Relaxed structures from a DFT study of H on O's site in a stack of monoclinic HfO2(010) between TiN(001) electrodes with 7.5 more O per nm²

They can include metastable forms and reference structures, such as a clean host or a free molecule. Learned potentials proposed many of the starting structures, and made any amorphous part.

A periodic cell (HHf56N60O127Ti60), relaxed in r2SCAN:
304
Lattice="10.59 0 0 3.6134 10.0883 0 0.1705 -0.6816 30.7804" pbc="T T T"
Ti 1.551 4.249 0.021
Ti 3.853 5.99 0.04
Ti 12.714 8.498 0.052
Ti 3.26 1.729 0.174
N 10.059 4.849 0.234
N 5.919 5.509 0.246
N 8.263 7.239 0.166
N 9.565 0.374 0.347
N 1.193 2.18 0.338
N 7.523 3.113 0.347
N 3.553 3.868 0.32
N 12.401 6.381 0.278
N 10.678 8.9 0.267
N 5.269 1.441 0.36
N 4.23 7.983 0.354
N 6.551 9.707 0.362
Ti 8.287 7.238 2.124
Ti 7.664 3.03 2.243
Ti 9.997 4.733 2.156
Ti 9.429 0.511 2.295
N 7.36 0.928 2.254
Ti 5.303 1.344 2.349
Ti 1.147 2.193 2.336
N 12.062 4.291 2.307
N 7.981 5.158 2.307
Ti 5.945 5.559 2.284
N 3.865 5.962 2.329
Ti 12.371 6.385 2.333
N 12.711 8.481 2.336
Ti 10.624 8.914 2.273
Ti 6.559 9.695 2.345
N 0.893 0.062 2.384
N 3.229 1.76 2.367
N 9.704 2.626 2.406
N 5.598 3.464 2.402
Ti 3.566 3.879 2.385
N 10.319 6.814 2.388
N 6.259 7.624 2.394
Ti 4.209 8.048 2.382
N 8.603 9.315 2.376
Ti 0.866 0.085 4.511
N 9.403 0.503 4.464
Ti 7.35 0.922 4.466
N 5.296 1.345 4.472
Ti 3.237 1.759 4.495
N 1.168 2.191 4.48
Ti 9.7 2.632 4.473
N 7.659 3.041 4.48
Ti 5.621 3.462 4.491
N 3.544 3.868 4.483
Ti 12.046 4.308 4.492
N 10.014 4.718 4.486
Ti 7.99 5.131 4.481
N 5.932 5.543 4.476
Ti 3.866 5.966 4.506
N 12.379 6.397 4.481
Ti 10.318 6.817 4.471
N 8.291 7.222 4.497
Ti 6.264 7.635 4.521
N 4.179 8.068 4.485
Ti 12.687 8.483 4.455
N 10.653 8.903 4.46
Ti 8.617 9.29 4.485
N 6.55 9.743 4.495
N 0.879 0.089 6.619
Ti 9.375 0.498 6.612
Ti 5.309 1.33 6.588
N 3.213 1.778 6.617
Ti 1.119 2.233 6.614
N 9.694 2.614 6.593
N 5.606 3.457 6.61
Ti 3.53 3.886 6.582
N 7.979 5.135 6.586
Ti 5.958 5.551 6.644
Ti 12.367 6.424 6.637
Ti 4.153 8.067 6.592
N 12.702 8.489 6.572
Ti 10.651 8.906 6.646
N 8.605 9.321 6.609
Ti 6.586 9.719 6.614
N 7.346 0.925 6.661
Ti 7.683 3.022 6.654
N 12.058 4.314 6.684
Ti 9.993 4.714 6.727
N 3.863 5.969 6.667
N 10.328 6.795 6.656
Ti 8.309 7.212 6.728
N 6.244 7.646 6.679
N 9.433 0.403 8.598
N 5.236 1.398 8.555
N 10.636 8.871 8.618
N 1.103 2.26 8.666
N 7.643 3.029 8.67
N 3.521 3.885 8.665
N 5.929 5.535 8.682
N 12.394 6.468 8.684
N 8.274 7.235 8.733
N 4.17 8.073 8.658
N 6.607 9.738 8.681
Ti 0.827 0.115 8.759
Ti 3.227 1.788 8.832
N 10.023 4.683 8.751
Ti 3.911 5.943 8.831
Ti 5.585 3.415 8.913
Ti 12.065 4.298 8.917
Ti 6.21 7.724 8.924
Ti 7.325 0.895 9.015
Ti 10.313 6.859 9.242
Ti 8.635 9.403 9.244
Ti 12.737 8.417 9.275
Ti 9.579 2.554 9.395
Ti 7.993 5.072 9.542
O 6.207 0.329 10.449
O 0.957 0.319 10.564
O 8.416 1.242 10.56
O 3.245 1.789 10.64
O 5.585 3.308 10.689
O 12.03 4.917 10.825
O 3.932 5.809 10.839
O 9.363 6.144 10.835
O 11.304 7.756 10.773
O 5.996 7.88 10.847
O 8.674 3.722 10.891
H 11.196 1.725 11.049
O 13.609 8.348 11.015
O 8.455 8.632 11.034
O 6.948 5.505 11.066
O 10.607 2.525 11.181
Hf 10.332 4.61 11.892
Hf 5.234 4.765 12.002
Hf 12.915 6.64 11.964
Hf 4.793 9.062 11.959
Hf 10.229 9.158 11.985
Hf 7.612 7.068 12.17
Hf 8.45 2.075 12.351
Hf 3.09 1.898 12.539
O 6.896 0.834 12.986
O 1.555 0.719 13.095
O 11.391 5.852 13.141
O 4.533 3.247 13.314
O 6.158 5.95 13.341
O 7.19 3.297 13.447
O 3.512 5.645 13.418
O 8.791 5.733 13.432
O 9.04 8.255 13.433
O 6.376 8.405 13.406
O 11.643 8.351 13.387
O 1.907 3.22 13.507
O 9.811 3.33 13.473
O 3.686 8.179 13.453
O 4.254 0.724 13.617
O 9.479 0.795 13.591
Hf 5.839 1.93 14.392
Hf 11.063 1.919 14.442
Hf 10.302 6.954 14.46
Hf 4.96 6.99 14.553
Hf 12.911 9.208 14.833
Hf 3.138 4.188 14.907
Hf 8.427 4.229 14.879
Hf 7.644 9.216 14.904
O 0.406 0.21 15.582
O 5.744 0.217 15.563
O 10.099 5.292 15.642
O 4.775 5.287 15.669
O 4.359 2.8 15.946
O 11.495 7.865 15.939
O 1.703 2.816 15.987
O 7.004 2.826 15.951
O 9.648 2.813 15.991
O 8.837 7.847 16.015
O 3.53 7.859 16.036
O 6.192 7.883 15.968
O 3.071 0.241 16.319
O 8.366 0.231 16.307
O 2.158 5.314 16.264
O 7.457 5.322 16.292
Hf 5.796 4.201 17.046
Hf 11.072 4.201 17.046
Hf 10.27 9.253 17.033
Hf 4.953 9.27 17.054
Hf 3.095 1.949 17.471
Hf 8.391 1.934 17.465
Hf 7.561 6.991 17.499
Hf 12.847 6.991 17.491
O 1.378 0.893 18.161
O 6.668 0.883 18.152
O 5.855 5.918 18.197
O 11.146 5.919 18.19
O 4.521 3.327 18.499
O 9.814 3.329 18.518
O 3.695 8.38 18.545
O 8.992 8.379 18.531
O 1.877 3.339 18.601
O 7.172 3.332 18.591
O 6.343 8.382 18.593
O 11.641 8.378 18.591
O 9.312 0.879 18.949
O 3.201 5.919 18.929
O 8.496 5.919 18.937
O 4.014 0.886 18.953
Hf 5.74 1.94 19.629
Hf 11.03 1.946 19.636
Hf 4.912 6.992 19.636
Hf 10.206 6.993 19.638
Hf 3.142 4.209 20.074
Hf 8.436 4.203 20.075
Hf 7.612 9.253 20.072
Hf 12.908 9.252 20.08
O 0.429 0.22 20.751
O 5.724 0.223 20.751
O 4.848 5.284 20.784
O 10.145 5.279 20.781
O 1.709 2.818 21.118
O 7.001 2.821 21.115
O 6.179 7.859 21.108
O 11.475 7.858 21.115
O 4.358 2.818 21.165
O 9.65 2.811 21.164
O 3.536 7.872 21.216
O 8.83 7.871 21.191
O 3.069 0.218 21.549
O 2.202 5.277 21.521
O 7.49 5.279 21.519
O 8.363 0.22 21.551
Hf 5.791 4.213 22.221
Hf 11.082 4.203 22.216
Hf 4.963 9.25 22.244
Hf 10.256 9.255 22.242
Hf 3.087 1.936 22.654
Hf 8.377 1.933 22.666
Hf 7.565 7.006 22.66
Hf 12.86 6.992 22.674
O 1.358 0.877 23.364
O 6.649 0.877 23.382
O 11.203 5.872 23.437
O 5.903 5.886 23.458
O 4.512 3.341 23.677
O 9.802 3.337 23.663
O 6.358 8.389 23.724
O 9 8.387 23.729
O 1.852 3.309 23.759
O 7.139 3.31 23.759
O 3.706 8.388 23.775
O 11.647 8.374 23.754
O 8.591 5.912 24.019
O 4.004 0.904 24.144
O 9.282 0.881 24.143
O 3.28 5.916 24.056
Hf 10.992 1.949 24.825
Hf 4.935 7.017 24.841
Hf 10.232 6.993 24.814
Hf 5.699 1.958 24.851
Hf 3.074 4.217 25.171
Hf 8.345 4.252 25.168
Hf 7.564 9.285 25.297
Hf 12.877 9.258 25.319
O 10.864 0.318 26.042
O 5.59 0.304 26.101
O 9.549 2.938 26.222
O 6.164 7.986 26.209
O 1.633 2.789 26.338
O 6.905 2.87 26.328
O 4.312 2.991 26.276
O 4.514 5.536 26.285
O 9.835 5.482 26.26
O 8.847 7.929 26.298
O 11.518 7.867 26.253
O 12.479 5.242 26.405
O 7.21 5.336 26.405
O 3.566 7.961 26.457
O 8.174 0.272 26.705
O 2.912 0.364 26.67
Hf 10.272 9.108 27.342
Hf 5.016 9.269 27.356
Hf 10.981 4.157 27.521
Hf 5.711 4.403 27.591
Hf 8.308 2.072 27.682
Hf 2.793 6.47 27.734
Hf 8.288 6.51 27.745
Hf 3.168 2.11 27.792
O 10.024 2.626 28.617
O 4.906 2.823 28.727
O 11.648 5.696 28.653
O 6.583 5.918 28.712
O 9.936 7.488 28.749
O 0.604 0.283 28.939
O 1.918 3.288 28.919
O 7.246 3.408 28.911
O 9.225 5.047 28.859
O 4.02 5.362 28.904
O 7.65 8.131 28.904
O 12.963 7.928 29.05
O 6.288 -0.16 29.117
O 5.225 8.161 29.051
O 3.272 0.754 29.206
O 8.495 0.813 29.259
Ti 10.23 1.374 30.024
Ti 10.554 6.124 30.151
Ti 8.858 8.607 30.219
Ti 6.404 7.056 30.262
Ti 8.174 4.355 30.43
Ti 5.73 2.845 30.486
Ti 4.789 9.257 30.568
Ti 7.427 0.313 30.716

A periodic cell (HHf56N60O127Ti60), relaxed in r2SCAN:
304
Lattice="10.59 0 0 3.6134 10.0883 0 0.1705 -0.6816 30.7804" pbc="T T T"
Ti 1.558 4.252 0.022
Ti 3.859 5.987 0.041
Ti 12.721 8.495 0.051
Ti 3.267 1.73 0.173
N 10.065 4.849 0.232
N 5.926 5.507 0.246
N 8.269 7.239 0.166
N 9.569 0.374 0.346
N 1.198 2.179 0.337
N 7.533 3.113 0.345
N 3.561 3.868 0.318
N 12.408 6.38 0.277
N 10.684 8.898 0.266
N 5.276 1.442 0.36
N 4.237 7.983 0.354
N 6.558 9.707 0.362
Ti 8.293 7.237 2.122
Ti 7.67 3.03 2.239
Ti 10.004 4.734 2.153
Ti 9.437 0.508 2.295
N 7.367 0.928 2.253
Ti 5.311 1.345 2.348
Ti 1.155 2.193 2.332
N 12.069 4.29 2.305
N 7.989 5.157 2.307
Ti 5.95 5.557 2.283
N 3.872 5.962 2.328
Ti 12.38 6.385 2.334
N 12.718 8.481 2.336
Ti 10.63 8.913 2.273
Ti 6.565 9.697 2.346
N 0.899 0.06 2.384
N 3.236 1.76 2.366
N 9.711 2.626 2.404
N 5.606 3.463 2.4
Ti 3.573 3.877 2.385
N 10.325 6.813 2.388
N 6.266 7.623 2.395
Ti 4.216 8.049 2.378
N 8.611 9.314 2.375
Ti 0.874 0.085 4.521
N 9.408 0.503 4.461
Ti 7.358 0.923 4.463
N 5.304 1.344 4.471
Ti 3.246 1.761 4.493
N 1.175 2.192 4.475
Ti 9.706 2.638 4.469
N 7.667 3.041 4.48
Ti 5.63 3.462 4.49
N 3.552 3.868 4.483
Ti 12.054 4.308 4.489
N 10.022 4.718 4.487
Ti 7.997 5.129 4.48
N 5.94 5.542 4.476
Ti 3.873 5.965 4.507
N 12.386 6.397 4.481
Ti 10.325 6.815 4.47
N 8.299 7.221 4.497
Ti 6.274 7.631 4.52
N 4.186 8.065 4.481
Ti 12.692 8.479 4.454
N 10.661 8.902 4.46
Ti 8.624 9.29 4.484
N 6.559 9.741 4.491
N 0.885 0.088 6.613
Ti 9.374 0.505 6.602
Ti 5.321 1.333 6.587
N 3.222 1.776 6.612
Ti 1.126 2.237 6.61
N 9.702 2.615 6.577
N 5.614 3.456 6.612
Ti 3.538 3.884 6.58
N 7.989 5.133 6.587
Ti 5.966 5.548 6.647
Ti 12.373 6.422 6.637
Ti 4.16 8.061 6.588
N 12.709 8.488 6.567
Ti 10.658 8.906 6.647
N 8.615 9.32 6.611
Ti 6.605 9.714 6.602
N 7.354 0.926 6.661
Ti 7.693 3.022 6.668
N 12.066 4.313 6.685
Ti 10.001 4.709 6.74
N 3.871 5.968 6.666
N 10.335 6.792 6.662
Ti 8.319 7.209 6.731
N 6.252 7.646 6.678
N 9.446 0.406 8.596
N 5.249 1.394 8.555
N 10.647 8.873 8.619
Ti 0.83 0.103 8.665
N 1.121 2.243 8.658
N 7.648 3.026 8.676
N 3.527 3.882 8.667
N 5.936 5.531 8.681
N 12.401 6.469 8.683
N 8.28 7.244 8.732
N 4.175 8.078 8.661
N 6.604 9.741 8.683
Ti 3.227 1.776 8.83
N 10.035 4.665 8.762
Ti 3.922 5.952 8.829
Ti 5.581 3.41 8.914
Ti 12.089 4.299 8.924
Ti 6.223 7.737 8.927
Ti 7.338 0.902 9.017
Ti 10.314 6.857 9.242
Ti 8.649 9.408 9.244
Ti 12.743 8.416 9.281
Ti 9.631 2.551 9.467
Ti 7.986 5.057 9.551
O 6.223 0.332 10.45
O 0.915 0.37 10.592
O 8.435 1.233 10.57
O 3.262 1.763 10.636
O 5.588 3.313 10.691
O 12.056 4.931 10.822
O 3.941 5.818 10.838
O 9.366 6.133 10.827
O 11.309 7.754 10.771
O 5.994 7.915 10.846
H 0.662 1.335 10.888
O 8.623 3.732 10.906
O 13.619 8.349 11.02
O 8.47 8.629 11.033
O 10.631 2.578 11.135
O 6.935 5.533 11.06
Hf 10.338 4.573 11.861
Hf 5.232 4.77 12.002
Hf 12.902 6.629 11.957
Hf 4.79 9.055 11.984
Hf 10.239 9.16 11.987
Hf 7.617 7.075 12.176
Hf 8.442 2.083 12.355
Hf 3.073 1.905 12.531
O 6.891 0.836 12.992
O 1.548 0.716 13.093
O 11.375 5.837 13.129
O 4.519 3.253 13.309
O 6.149 5.957 13.34
O 7.175 3.303 13.45
O 3.5 5.653 13.422
O 8.769 5.749 13.449
O 9.047 8.267 13.436
O 11.655 8.339 13.38
O 6.378 8.408 13.406
O 1.895 3.223 13.51
O 9.8 3.331 13.471
O 3.7 8.193 13.471
O 4.237 0.736 13.62
O 9.474 0.795 13.588
Hf 5.826 1.936 14.391
Hf 11.053 1.922 14.44
Hf 10.302 6.945 14.451
Hf 4.958 6.985 14.564
Hf 12.907 9.21 14.836
Hf 3.128 4.19 14.906
Hf 8.418 4.235 14.879
Hf 7.643 9.221 14.906
O 0.399 0.214 15.585
O 5.737 0.223 15.564
O 10.094 5.292 15.643
O 4.768 5.285 15.671
O 4.352 2.802 15.945
O 11.489 7.867 15.935
O 1.696 2.817 15.988
O 6.997 2.828 15.951
O 9.642 2.814 15.989
O 3.524 7.861 16.041
O 6.188 7.886 15.97
O 8.832 7.851 16.017
O 3.065 0.243 16.321
O 8.359 0.232 16.306
O 2.152 5.316 16.264
O 7.45 5.324 16.294
Hf 5.791 4.201 17.049
Hf 11.066 4.201 17.046
Hf 10.264 9.253 17.03
Hf 4.947 9.273 17.056
Hf 8.385 1.935 17.464
Hf 3.09 1.95 17.471
Hf 7.557 6.994 17.5
Hf 12.84 6.991 17.492
O 1.373 0.894 18.163
O 6.663 0.884 18.152
O 5.85 5.92 18.198
O 11.14 5.92 18.19
O 4.516 3.328 18.5
O 9.808 3.33 18.518
O 3.69 8.382 18.547
O 8.987 8.38 18.532
O 1.872 3.341 18.602
O 7.167 3.333 18.591
O 6.338 8.384 18.594
O 11.636 8.379 18.59
O 9.307 0.88 18.948
O 3.196 5.92 18.929
O 8.492 5.92 18.937
O 4.01 0.887 18.953
Hf 5.736 1.94 19.629
Hf 11.025 1.947 19.637
Hf 4.907 6.993 19.637
Hf 10.201 6.994 19.639
Hf 3.137 4.21 20.075
Hf 8.431 4.205 20.075
Hf 7.608 9.254 20.072
Hf 12.903 9.253 20.08
O 0.424 0.221 20.751
O 5.72 0.224 20.752
O 4.844 5.285 20.785
O 10.141 5.28 20.781
O 1.705 2.82 21.119
O 6.997 2.822 21.116
O 6.175 7.86 21.108
O 11.471 7.86 21.115
O 4.354 2.819 21.165
O 9.646 2.812 21.164
O 3.532 7.874 21.216
O 8.827 7.872 21.192
O 3.065 0.219 21.549
O 2.198 5.278 21.521
O 7.486 5.28 21.519
O 8.359 0.221 21.55
Hf 5.787 4.214 22.221
Hf 11.079 4.204 22.216
Hf 4.959 9.251 22.244
Hf 10.252 9.256 22.243
Hf 3.084 1.937 22.655
Hf 8.374 1.934 22.666
Hf 7.561 7.006 22.661
Hf 12.857 6.993 22.674
O 1.355 0.878 23.365
O 6.646 0.878 23.383
O 11.2 5.873 23.438
O 5.9 5.886 23.459
O 4.509 3.341 23.678
O 9.799 3.337 23.664
O 6.355 8.39 23.724
O 8.997 8.389 23.73
O 1.849 3.311 23.759
O 7.136 3.311 23.759
O 3.703 8.389 23.775
O 11.644 8.375 23.752
O 8.588 5.912 24.019
O 4.001 0.905 24.144
O 9.28 0.882 24.142
O 3.278 5.917 24.056
Hf 10.99 1.95 24.826
Hf 4.932 7.018 24.841
Hf 10.229 6.994 24.814
Hf 5.696 1.96 24.852
Hf 3.072 4.217 25.171
Hf 8.343 4.252 25.168
Hf 7.561 9.286 25.297
Hf 12.875 9.258 25.318
O 10.861 0.319 26.042
O 5.587 0.305 26.102
O 9.549 2.939 26.222
O 6.162 7.987 26.209
O 1.633 2.79 26.337
O 6.905 2.87 26.328
O 4.311 2.992 26.276
O 4.512 5.538 26.287
O 9.834 5.483 26.26
O 8.845 7.93 26.298
O 11.515 7.869 26.251
O 12.478 5.243 26.404
O 7.209 5.337 26.405
O 3.564 7.962 26.456
O 8.171 0.273 26.704
O 2.909 0.364 26.67
Hf 10.27 9.109 27.341
Hf 5.013 9.27 27.356
Hf 10.982 4.157 27.521
Hf 5.711 4.404 27.591
Hf 8.309 2.072 27.681
Hf 2.797 6.468 27.733
Hf 8.29 6.509 27.745
Hf 3.169 2.11 27.792
O 10.025 2.626 28.617
O 4.91 2.821 28.725
O 11.652 5.696 28.652
O 6.587 5.918 28.713
O 9.939 7.487 28.748
O 0.608 0.287 28.94
O 1.921 3.288 28.918
O 7.248 3.408 28.911
O 9.228 5.046 28.858
O 4.025 5.36 28.903
O 7.654 8.132 28.904
O 12.971 7.926 29.05
O 6.293 -0.16 29.117
O 5.229 8.164 29.051
O 3.277 0.754 29.206
O 8.5 0.811 29.257
Ti 10.233 1.377 30.026
Ti 10.559 6.126 30.15
Ti 8.862 8.606 30.22
Ti 6.408 7.058 30.261
Ti 8.177 4.354 30.429
Ti 5.736 2.843 30.483
Ti 4.795 9.261 30.568
Ti 7.435 0.311 30.715

A periodic cell (HHf56N60O127Ti60), relaxed in r2SCAN:
304
Lattice="10.59 0 0 3.6134 10.0883 0 0.1705 -0.6816 30.7804" pbc="T T T"
Ti 1.572 4.224 0.043
Ti 3.886 5.965 0.05
Ti 12.757 8.475 0.047
Ti 3.292 1.707 0.17
N 10.093 4.806 0.227
N 8.298 7.22 0.166
N 9.585 0.364 0.345
N 1.226 2.15 0.337
N 7.574 3.082 0.341
N 3.593 3.841 0.314
N 5.952 5.468 0.25
N 12.436 6.363 0.27
N 4.264 7.967 0.345
N 10.712 8.88 0.262
N 5.308 1.415 0.363
N 6.582 9.696 0.36
Ti 8.325 7.213 2.114
Ti 7.702 3.002 2.24
Ti 10.029 4.707 2.161
Ti 9.462 0.489 2.295
N 7.4 0.901 2.26
Ti 5.342 1.322 2.347
Ti 1.187 2.163 2.344
N 12.103 4.264 2.292
N 8.02 5.129 2.302
Ti 5.985 5.527 2.275
N 3.904 5.933 2.316
Ti 12.407 6.357 2.322
N 12.75 8.455 2.331
Ti 10.663 8.885 2.271
Ti 6.601 9.668 2.34
N 0.93 0.035 2.381
N 3.271 1.734 2.368
N 9.742 2.595 2.399
N 5.638 3.436 2.404
Ti 3.613 3.85 2.373
N 10.358 6.787 2.376
N 6.297 7.598 2.39
Ti 4.248 8.025 2.372
N 8.641 9.288 2.372
Ti 12.09 4.281 4.449
Ti 0.905 0.041 4.503
N 9.447 0.469 4.462
Ti 7.397 0.899 4.471
N 5.342 1.317 4.472
Ti 3.282 1.734 4.498
N 1.211 2.159 4.49
Ti 9.742 2.614 4.471
N 7.701 3.014 4.483
Ti 5.664 3.436 4.498
N 3.583 3.838 4.489
N 10.058 4.687 4.477
Ti 8.025 5.099 4.482
N 5.973 5.514 4.475
Ti 3.908 5.934 4.487
N 12.421 6.364 4.473
Ti 10.359 6.777 4.466
N 8.333 7.194 4.496
Ti 6.305 7.604 4.522
N 4.22 8.034 4.476
Ti 12.726 8.443 4.451
N 10.694 8.874 4.452
Ti 8.663 9.268 4.485
N 6.593 9.713 4.489
N 0.923 0.043 6.61
Ti 9.422 0.466 6.605
Ti 5.367 1.31 6.572
N 3.27 1.742 6.616
Ti 1.175 2.206 6.579
N 9.75 2.582 6.596
N 5.65 3.433 6.619
Ti 3.55 3.882 6.616
N 12.099 4.269 6.619
N 8.029 5.107 6.579
Ti 5.99 5.514 6.643
Ti 12.409 6.353 6.643
N 10.372 6.765 6.645
Ti 4.187 8.001 6.571
N 12.742 8.438 6.554
Ti 10.7 8.867 6.626
N 8.653 9.292 6.601
Ti 6.631 9.682 6.608
N 7.4 0.9 6.663
Ti 7.746 3.004 6.661
Ti 10.063 4.685 6.722
N 3.901 5.93 6.664
Ti 8.352 7.178 6.699
N 6.286 7.609 6.676
N 9.451 0.295 8.581
N 5.302 1.371 8.563
N 1.162 2.211 8.637
N 4.201 8.025 8.65
N 10.678 8.843 8.601
Ti 0.827 -0.061 8.735
N 7.703 3.029 8.683
N 3.534 3.878 8.687
N 5.98 5.508 8.699
N 12.419 6.395 8.696
N 8.307 7.214 8.737
N 6.675 9.706 8.666
Ti 3.366 1.718 8.778
N 10.079 4.714 8.756
Ti 5.656 3.417 8.937
Ti 3.934 5.911 8.908
Ti 6.287 7.687 8.902
Ti 7.443 0.87 8.994
Ti 10.339 6.859 9.24
Ti 8.709 9.401 9.228
Ti 12.03 4.316 9.273
Ti 12.72 8.384 9.271
Ti 9.622 2.665 9.461
H 1.267 1.936 9.626
Ti 8.006 5.121 9.564
O 6.369 0.339 10.443
O 0.986 0.326 10.488
O 8.62 1.314 10.587
O 3.282 1.785 10.604
O 11.037 3.139 10.75
O 5.654 3.311 10.714
O 11.306 7.813 10.779
O 6.024 7.914 10.84
O 8.694 3.737 10.949
O 3.992 5.855 10.867
O 9.364 6.192 10.852
O 12.095 5.24 10.972
O 13.616 8.391 11.001
O 8.47 8.693 11.02
O 6.965 5.53 11.09
Hf 10.336 4.71 11.938
Hf 4.778 9.105 11.911
Hf 5.251 4.775 12.023
Hf 10.222 9.176 11.991
Hf 12.898 6.795 12.108
Hf 7.582 7.129 12.167
Hf 8.312 2.113 12.373
Hf 2.988 1.94 12.492
O 6.795 0.869 13.002
O 1.456 0.766 13.058
O 4.444 3.277 13.289
O 11.388 5.895 13.269
O 6.141 6.004 13.345
O 9.755 3.301 13.385
O 8.765 5.759 13.446
O 3.657 8.222 13.439
O 9.002 8.292 13.442
O 11.636 8.374 13.378
O 6.336 8.457 13.399
O 1.832 3.266 13.501
O 7.078 3.368 13.454
O 3.497 5.693 13.457
O 4.135 0.787 13.637
O 9.375 0.838 13.615
Hf 11.002 1.945 14.431
Hf 5.734 1.972 14.407
Hf 10.24 6.987 14.503
Hf 4.92 7.019 14.552
Hf 12.872 9.253 14.849
Hf 3.08 4.222 14.898
Hf 8.374 4.262 14.88
Hf 7.589 9.253 14.901
O 0.367 0.234 15.572
O 5.688 0.249 15.561
O 4.733 5.311 15.673
O 10.031 5.318 15.667
O 4.302 2.83 15.939
O 11.451 7.905 15.945
O 1.648 2.838 15.982
O 6.951 2.849 15.95
O 9.593 2.844 15.965
O 3.487 7.887 16.035
O 6.152 7.911 15.967
O 8.789 7.881 16.025
O 3.024 0.265 16.328
O 8.322 0.259 16.317
O 7.409 5.347 16.282
O 12.7 5.34 16.267
Hf 5.748 4.227 17.046
Hf 11.031 4.223 17.048
Hf 10.221 9.286 17.039
Hf 4.911 9.291 17.057
Hf 3.046 1.972 17.473
Hf 8.345 1.965 17.464
Hf 7.519 7.016 17.503
Hf 12.806 7.013 17.495
O 1.33 0.916 18.158
O 6.623 0.914 18.151
O 5.818 5.941 18.198
O 11.109 5.942 18.192
O 4.477 3.347 18.496
O 9.771 3.346 18.507
O 3.655 8.4 18.545
O 8.951 8.402 18.535
O 1.832 3.362 18.601
O 7.13 3.358 18.592
O 6.301 8.405 18.592
O 11.598 8.403 18.59
O 9.266 0.902 18.949
O 3.163 5.938 18.928
O 8.459 5.938 18.932
O 3.97 0.908 18.954
Hf 5.698 1.964 19.634
Hf 10.987 1.964 19.64
Hf 4.873 7.011 19.641
Hf 10.168 7.013 19.641
Hf 3.104 4.226 20.075
Hf 8.397 4.224 20.075
Hf 7.576 9.273 20.073
Hf 12.869 9.272 20.079
O 0.393 0.237 20.749
O 5.688 0.242 20.75
O 4.814 5.3 20.784
O 10.11 5.295 20.779
O 1.674 2.833 21.116
O 6.965 2.839 21.115
O 6.146 7.875 21.106
O 11.441 7.875 21.112
O 4.321 2.836 21.164
O 9.613 2.83 21.161
O 3.501 7.89 21.213
O 8.796 7.889 21.192
O 3.035 0.234 21.549
O 8.327 0.237 21.548
O 7.455 5.297 21.517
O 12.758 5.293 21.517
Hf 5.759 4.229 22.224
Hf 11.051 4.217 22.214
Hf 4.93 9.264 22.243
Hf 10.223 9.27 22.243
Hf 3.058 1.948 22.658
Hf 8.347 1.947 22.668
Hf 7.535 7.02 22.665
Hf 12.831 7.004 22.675
O 1.33 0.889 23.364
O 6.62 0.889 23.384
O 11.174 5.884 23.434
O 5.875 5.899 23.458
O 4.487 3.349 23.677
O 9.776 3.347 23.662
O 6.327 8.403 23.721
O 8.971 8.399 23.73
O 11.617 8.387 23.744
O 1.825 3.324 23.755
O 7.112 3.325 23.759
O 3.677 8.399 23.771
O 8.561 5.921 24.02
O 3.975 0.916 24.147
O 9.256 0.892 24.138
O 3.253 5.925 24.055
Hf 10.968 1.96 24.827
Hf 4.907 7.029 24.842
Hf 10.203 7.002 24.812
Hf 5.676 1.969 24.858
Hf 3.053 4.22 25.171
Hf 8.326 4.257 25.172
Hf 7.536 9.294 25.301
Hf 12.851 9.265 25.312
O 10.833 0.328 26.041
O 5.56 0.312 26.105
O 9.539 2.946 26.221
O 11.489 7.88 26.237
O 6.135 7.997 26.204
O 1.624 2.795 26.33
O 6.899 2.871 26.328
O 4.299 3.001 26.277
O 4.5 5.544 26.289
O 9.823 5.488 26.26
O 8.821 7.931 26.3
O 7.199 5.342 26.412
O 12.467 5.251 26.402
O 3.54 7.964 26.45
O 8.147 0.277 26.694
O 2.882 0.368 26.673
Hf 10.251 9.111 27.334
Hf 4.984 9.277 27.356
Hf 10.982 4.156 27.527
Hf 5.706 4.41 27.6
Hf 8.31 2.066 27.68
Hf 2.813 6.451 27.735
Hf 3.169 2.108 27.798
Hf 8.299 6.5 27.752
O 10.03 2.615 28.608
O 4.927 2.806 28.715
O 11.666 5.692 28.654
O 6.597 5.915 28.723
O 9.953 7.481 28.746
O 0.62 0.3 28.947
O 1.925 3.28 28.918
O 7.256 3.398 28.918
O 9.244 5.035 28.86
O 4.045 5.341 28.898
O 7.674 8.123 28.914
O 13.005 7.916 29.047
O 5.247 8.176 29.048
O 6.317 -0.167 29.119
O 3.31 0.746 29.203
O 8.527 0.79 29.244
Ti 10.235 1.396 30.046
Ti 10.58 6.117 30.153
Ti 8.891 8.596 30.228
Ti 6.422 7.073 30.257
Ti 8.206 4.333 30.434
Ti 5.766 2.817 30.469
Ti 4.806 9.278 30.564
Ti 7.474 0.283 30.704
